Relaxed structures from a DFT study of an O vacancy in amorphous InGaZnO4

They can include metastable forms and reference structures, such as a clean host or a free molecule. Learned potentials proposed many of the starting structures, and made any amorphous part.

A periodic cell (Ga24In24O95Zn24), relaxed in HSE06:
167
Lattice="12.9342 0 0 0 12.9342 0 0 0 12.9342" pbc="T T T"
O 1.128 1.394 0.017
O 0.488 11.255 0.078
O 12.072 3.266 0.232
O 1.992 4.398 0.171
O 11.589 8.608 0.227
In 7.779 8.719 0.298
In 10.189 11.839 0.288
O 5.311 11.24 0.48
In 10.221 4.114 0.612
O 8.845 2.555 0.928
Zn 3.805 3.769 0.872
O 8.28 5.245 0.857
O 10.927 6.074 0.937
O 1.001 6.925 0.902
Zn 7.125 3.62 1.091
O 2.672 9.521 1.214
Zn 7.081 11.424 1.287
O 10.948 0.387 1.466
Ga 1.611 10.995 1.515
Zn 2.156 1.329 1.633
O 4.577 7.502 1.603
Zn 12.109 1.985 1.669
O 9.135 8.089 1.845
In 4.668 9.755 1.79
O 2.76 12.418 1.788
Ga 10.811 8.891 1.871
Zn 12.497 6.31 2.035
O 6.721 9.523 1.988
In 2.485 7.589 2.073
O 7.882 12.828 2.175
O 5.655 3.901 2.329
Ga 8.834 6.31 2.253
O 10.479 10.66 2.256
O 3.045 2.826 2.551
In 9.356 1.37 2.681
O 10.715 3.061 2.732
O 0.434 1.021 2.794
In 5.251 5.874 2.908
Zn 11.942 12.312 2.876
O 0.463 10.992 2.954
O 11.898 8.013 3.139
O 5.183 0.482 3.157
O 3.091 5.871 3.217
O 7.217 6.58 3.224
Zn 4.899 2.419 3.323
O 0.03 5.011 3.374
Ga 3.681 12.38 3.366
Zn 7.353 8.621 3.598
In 1.9 4.168 3.674
O 4.028 10.589 3.653
Ga 6.888 0.013 3.801
O 9.729 5.837 3.822
O 2.151 8.471 3.921
O 10.399 12.923 4.126
O 7.804 1.565 4.197
In 0.362 9.414 4.238
In 11.246 4.31 4.329
In 9.595 10.952 4.344
O 7.471 11.297 4.45
Ga 0.961 1.066 4.525
O 8.985 8.924 4.636
O 2.733 0.363 4.697
In 10.623 7.627 4.865
O 1.005 2.811 5.014
Zn 7.696 5.575 4.954
O 5.452 5.808 5.033
O 6.082 8.944 5.044
Zn 2.538 6.644 5.118
Ga 3.386 9.511 5.138
O 11.576 9.75 5.233
O 5.131 2.679 5.316
O 12.804 0.097 5.629
O 2.894 4.609 5.674
O 10.979 2.885 5.84
Ga 6.247 10.734 5.783
O 5.966 12.849 5.82
Ga 4.702 4.407 5.928
O 3.756 7.865 5.92
O 8.031 3.967 5.98
O 11.266 5.942 6.022
O 1.654 10.047 6.021
In 10.79 0.665 6.139
In 7.114 2 6.102
In 4.154 0.843 6.216
Ga 5.572 7.537 6.159
O 4.421 10.58 6.312
O 7.397 6.814 6.439
In 0.376 6.413 6.544
O 9.99 11.52 6.459
Zn 8.317 8.527 6.65
Zn 1.001 11.915 6.617
In 1.583 3.356 6.919
Ga 9.569 3.471 6.864
O 10.286 8.303 6.958
Ga 11.085 10.024 7.048
O 8.994 1.661 7.098
O 7.277 10.098 7.268
O 2.73 12.504 7.437
O 3.369 2.33 7.572
O 5.4 4.589 7.642
Zn 10.114 6.454 7.74
Ga 1.153 9.411 7.755
O 0.743 4.892 7.917
O 12.719 10.755 7.872
Ga 3.688 11.007 7.939
Zn 8.67 11.291 7.896
O 5.99 1.675 7.983
O 0.706 1.792 8.003
O 5.584 7.711 8.114
O 0.278 7.886 8.077
O 9.83 4.593 8.308
O 11.017 0.521 8.504
Ga 4.876 3.045 8.473
In 6.899 6.079 8.469
Zn 2.242 0.947 8.743
O 8.623 7.26 8.773
O 2.626 9.759 8.784
O 10.226 10.291 8.826
O 5.168 11.342 8.907
Zn 6.094 0.073 9.022
Zn 9.165 1.194 9.021
In 6.072 9.419 9.136
O 8.005 12.581 9.132
Ga 12.354 1.619 9.271
In 11.601 11.662 9.602
Zn 0.464 4.468 9.744
O 11.827 3.235 9.922
Zn 0.08 7.534 9.967
In 9.484 8.644 10.024
Ga 10.121 3.982 10.065
O 0.063 0.117 10.246
O 4.498 3.265 10.209
O 7.753 9.82 10.249
O 9.014 2.567 10.29
O 7.004 5.227 10.316
O 2.991 0.702 10.434
O 11.196 7.553 10.502
O 1.494 3.092 10.733
O 0.634 5.966 10.938
O 0.741 9.141 10.929
O 4.875 9.521 10.924
In 2.798 9.201 10.958
Ga 3.155 2.398 11.104
In 7.916 11.699 11.065
O 5.947 12.643 11.175
Zn 5.829 4.145 11.34
O 9.996 5.077 11.542
O 11.143 10.88 11.512
O 2.929 11.196 11.643
Ga 4.755 11.251 11.652
In 1.508 12.705 11.711
O 9.223 0.122 11.818
Zn 7.98 6.039 11.768
O 3.162 7.272 11.932
O 9.076 7.708 11.937
Zn 8.515 1.899 12.036
Ga 10.768 6.934 12.203
Ga 12.535 9.833 12.178
Zn 5.481 1.208 12.303
O 6.689 2.656 12.331
Ga 0.769 3.148 12.435
Ga 1.734 6.081 12.362
O 6.49 7.405 12.351
Ga 4.821 6.874 12.705
O 3.857 2.062 12.78
O 4.882 5.06 12.818
O 8.383 10.694 12.905

A periodic cell (Ga24In24O95Zn24), relaxed in r2SCAN:
167
Lattice="12.9342 0 0 0 12.9342 0 0 0 12.9342" pbc="T T T"
O 1.1 1.386 0.024
O 0.47 11.252 0.074
O 12.05 3.283 0.221
O 2.005 4.364 0.168
O 11.61 8.609 0.283
In 7.75 8.674 0.283
In 10.191 11.827 0.316
O 5.317 11.248 0.422
In 10.181 4.13 0.595
O 8.861 2.502 0.933
Zn 3.822 3.758 0.899
O 1.001 6.905 0.902
O 8.311 5.16 1.01
O 10.93 6.084 0.958
Zn 7.142 3.598 1.149
O 2.652 9.519 1.181
Zn 7.074 11.423 1.238
O 10.982 0.395 1.467
Ga 1.591 10.995 1.514
Zn 2.185 1.333 1.606
O 4.615 7.507 1.581
Zn 12.124 2.012 1.671
In 4.648 9.776 1.743
O 2.766 12.405 1.775
O 9.104 8.088 1.874
Ga 10.784 8.884 1.902
O 6.7 9.528 1.974
Zn 12.494 6.322 2.05
In 2.506 7.579 2.051
O 7.949 12.759 2.163
Ga 8.856 6.298 2.296
O 10.486 10.665 2.282
O 5.667 3.905 2.391
O 3.064 2.814 2.556
In 9.381 1.378 2.688
O 0.459 1.036 2.783
O 10.744 3.07 2.757
In 5.285 5.892 2.946
Zn 11.963 12.345 2.885
O 0.466 11.019 2.974
O 5.193 0.471 3.108
O 3.132 5.893 3.248
O 11.874 8.001 3.165
Zn 4.911 2.402 3.336
O 7.228 6.601 3.285
O 0.056 5.045 3.394
Ga 3.68 12.387 3.364
Zn 7.369 8.632 3.55
In 1.917 4.166 3.67
O 4.048 10.588 3.659
Ga 6.893 12.916 3.739
O 9.731 5.837 3.878
O 2.114 8.486 3.89
O 10.409 0.012 4.127
O 7.78 1.54 4.168
In 0.31 9.41 4.224
In 9.578 10.986 4.32
In 11.274 4.316 4.364
O 7.427 11.266 4.433
Ga 0.969 1.071 4.522
O 9.002 8.952 4.582
O 2.742 0.364 4.706
In 10.602 7.625 4.942
O 0.986 2.821 5.015
Zn 7.808 5.575 4.973
Zn 2.441 6.659 5.105
Ga 3.283 9.569 5.118
O 5.518 5.888 5.171
O 6.259 8.866 5.18
O 5.107 2.675 5.319
O 11.567 9.67 5.313
O 12.797 0.087 5.606
O 2.902 4.631 5.668
Ga 6.217 10.789 5.811
O 5.936 12.826 5.82
O 10.971 2.883 5.879
Ga 4.707 4.41 5.938
O 3.646 7.917 5.896
O 7.972 3.912 5.967
O 1.609 10.082 6.011
In 7.087 1.946 6.091
O 11.259 5.941 6.059
In 10.792 0.669 6.161
Ga 5.408 7.559 6.155
In 4.135 0.853 6.27
O 4.405 10.539 6.318
Zn 8.169 8.614 6.434
O 9.973 11.522 6.444
In 0.341 6.419 6.575
O 7.959 6.656 6.583
Zn 0.976 11.949 6.652
In 1.575 3.369 6.926
Ga 9.52 3.448 6.864
O 8.96 1.627 7.105
O 10.123 8.352 7.065
Ga 11.042 10.017 7.093
O 7.252 10.152 7.293
O 2.716 12.5 7.466
O 3.336 2.348 7.618
O 5.375 4.558 7.654
Zn 9.798 6.474 7.685
Ga 1.123 9.436 7.76
O 12.704 10.787 7.893
Zn 8.658 11.342 7.885
O 5.919 1.636 7.972
O 0.683 1.772 7.975
O 0.769 4.914 7.95
O 5.695 7.644 8.003
Ga 3.68 10.996 7.957
O 0.223 7.92 8.075
O 9.714 4.584 8.301
In 6.953 5.936 8.361
O 11.004 0.542 8.505
Ga 4.856 3.035 8.526
Zn 2.209 0.957 8.776
O 2.623 9.725 8.772
O 10.205 10.367 8.844
O 5.155 11.325 8.938
Zn 9.154 1.212 9.04
Zn 6.067 0.075 9.06
In 6.103 9.377 9.11
O 7.986 12.606 9.133
O 8.578 7.064 9.231
Ga 12.339 1.647 9.264
In 11.603 11.696 9.637
Zn 0.444 4.472 9.76
O 11.803 3.267 9.898
Zn 0.1 7.518 9.955
In 9.553 8.71 10.03
Ga 10.087 4.006 10.053
O 6.939 5.078 10.217
O 7.759 9.813 10.242
O 0.07 0.157 10.254
O 9.004 2.57 10.322
O 4.507 3.245 10.27
O 3.006 0.689 10.444
O 11.261 7.645 10.576
O 1.476 3.066 10.719
O 0.637 5.962 10.946
O 0.748 9.138 10.923
O 4.886 9.478 10.892
In 2.802 9.166 10.97
Ga 3.145 2.385 11.137
In 7.937 11.693 11.061
Zn 8.06 6.264 11.203
O 5.953 12.658 11.155
Zn 5.874 4.107 11.413
O 9.977 5.128 11.513
O 11.123 10.843 11.516
O 2.941 11.175 11.623
Ga 4.768 11.24 11.574
In 1.514 12.69 11.722
O 9.263 0.116 11.803
O 3.178 7.238 11.943
O 9.117 7.759 11.963
Zn 8.509 1.872 12.055
Ga 10.783 6.953 12.235
O 6.504 7.383 12.212
Ga 12.526 9.803 12.176
Zn 5.456 1.167 12.343
O 6.677 2.605 12.405
Ga 0.747 3.138 12.427
Ga 1.746 6.054 12.37
Ga 4.862 6.844 12.684
O 3.83 2.023 12.829
O 4.905 5.032 12.861
O 8.389 10.668 12.902

A periodic cell (Ga24In24O95Zn24), relaxed in HSE06:
167
Lattice="12.9342 0 0 0 12.9342 0 0 0 12.9342" pbc="T T T"
O 1.118 1.391 0.018
O 0.497 11.253 0.08
O 12.036 3.262 0.217
O 1.977 4.383 0.162
O 11.595 8.646 0.287
In 7.76 8.659 0.292
In 10.177 11.829 0.302
O 5.32 11.228 0.443
In 10.185 4.148 0.562
O 8.877 2.52 0.925
Zn 3.783 3.764 0.88
O 10.977 6.075 0.909
O 1.023 6.915 0.913
O 8.335 5.163 1.028
Zn 7.149 3.612 1.144
O 2.672 9.524 1.216
Zn 7.091 11.401 1.242
O 10.956 0.378 1.47
Ga 1.599 10.991 1.526
Zn 2.154 1.332 1.627
O 4.614 7.502 1.6
Zn 12.086 2.009 1.681
In 4.662 9.767 1.763
O 2.751 12.411 1.799
O 9.112 8.063 1.865
Ga 10.776 8.889 1.914
Zn 12.505 6.321 2.047
O 6.709 9.511 1.979
In 2.519 7.582 2.06
O 7.927 12.768 2.168
Ga 8.835 6.292 2.328
O 10.455 10.663 2.296
O 5.677 3.921 2.4
O 3.043 2.833 2.555
In 9.365 1.382 2.68
O 0.435 1.037 2.794
O 10.726 3.055 2.775
Zn 11.946 12.335 2.88
In 5.275 5.887 2.958
O 0.445 10.996 2.964
O 5.179 0.486 3.129
O 11.87 8.003 3.158
Zn 4.893 2.425 3.333
O 3.129 5.892 3.252
O 7.216 6.595 3.301
O 0.045 5.02 3.387
Ga 3.681 12.386 3.369
Zn 7.378 8.623 3.561
Ga 6.877 0.001 3.736
In 1.912 4.177 3.687
O 4.055 10.592 3.659
O 9.732 5.841 3.891
O 2.124 8.495 3.883
O 10.39 0.005 4.131
O 7.781 1.536 4.174
In 0.322 9.391 4.21
In 9.524 11.012 4.306
In 11.263 4.314 4.356
O 7.401 11.286 4.435
Ga 0.963 1.075 4.524
O 9.032 8.97 4.572
O 2.736 0.366 4.701
O 1.017 2.815 5.025
Zn 7.79 5.564 4.998
In 10.615 7.626 4.952
Zn 2.441 6.665 5.117
Ga 3.288 9.569 5.112
O 5.509 5.887 5.173
O 6.287 8.866 5.197
O 5.112 2.682 5.321
O 11.657 9.531 5.395
O 12.795 0.095 5.609
O 2.907 4.622 5.67
Ga 6.215 10.8 5.824
O 5.923 12.841 5.839
O 10.971 2.877 5.859
Ga 4.706 4.41 5.944
O 3.666 7.921 5.876
O 7.985 3.89 5.962
O 1.625 10.083 6.008
In 10.793 0.66 6.148
In 7.09 1.946 6.091
O 11.261 5.95 6.054
In 4.126 0.862 6.244
Ga 5.418 7.562 6.156
O 4.409 10.536 6.306
Zn 8.164 8.614 6.425
O 10.002 11.482 6.423
In 0.337 6.41 6.583
O 7.911 6.65 6.603
Zn 0.969 11.935 6.643
In 1.592 3.365 6.929
Ga 9.53 3.43 6.854
O 8.976 1.607 7.083
O 10.079 8.345 7.085
Ga 11.049 9.982 7.105
O 7.257 10.168 7.286
O 2.718 12.501 7.444
O 3.359 2.338 7.602
O 5.366 4.568 7.658
Zn 9.769 6.449 7.673
Ga 1.128 9.427 7.744
O 0.779 4.9 7.94
O 12.713 10.776 7.897
Ga 3.674 10.999 7.935
Zn 8.687 11.318 7.89
O 5.966 1.66 7.983
O 0.702 1.785 7.987
O 5.685 7.678 8.009
O 0.239 7.913 8.076
O 9.741 4.557 8.288
In 6.908 5.971 8.39
O 11.021 0.532 8.5
Ga 4.873 3.032 8.517
Zn 2.224 0.945 8.762
O 2.622 9.734 8.762
O 10.231 10.353 8.856
O 5.158 11.335 8.893
Zn 6.089 0.067 9.033
Zn 9.162 1.197 9.023
In 6.094 9.411 9.101
O 8.002 12.588 9.134
O 8.576 7.036 9.234
Ga 12.352 1.643 9.263
In 11.622 11.692 9.624
Zn 0.46 4.473 9.757
O 11.814 3.259 9.896
Ga 10.098 3.988 10.041
Zn 0.096 7.541 9.964
In 9.537 8.687 10.004
O 6.895 5.108 10.224
O 7.769 9.821 10.204
O 0.075 0.15 10.25
O 9.024 2.551 10.309
O 4.497 3.227 10.254
O 2.985 0.688 10.446
O 11.255 7.672 10.585
O 1.472 3.072 10.733
O 0.662 5.978 10.927
O 0.759 9.145 10.943
O 4.88 9.509 10.87
In 2.807 9.184 10.954
Ga 3.133 2.382 11.129
In 7.922 11.68 11.057
Zn 8.084 6.238 11.201
O 5.948 12.641 11.16
Zn 5.834 4.117 11.41
O 9.952 5.116 11.492
O 11.156 10.895 11.525
O 2.938 11.181 11.63
Ga 4.761 11.242 11.608
In 1.51 12.693 11.722
O 9.209 0.102 11.831
O 3.182 7.263 11.945
Zn 8.51 1.884 12.049
O 9.109 7.765 11.951
Ga 10.784 7.001 12.244
O 6.496 7.398 12.239
Ga 12.534 9.826 12.182
Zn 5.467 1.192 12.314
O 6.683 2.628 12.398
Ga 0.739 3.139 12.433
Ga 1.745 6.076 12.363
Ga 4.857 6.854 12.695
O 3.839 2.04 12.806
O 4.879 5.045 12.863
O 8.388 10.649 12.892
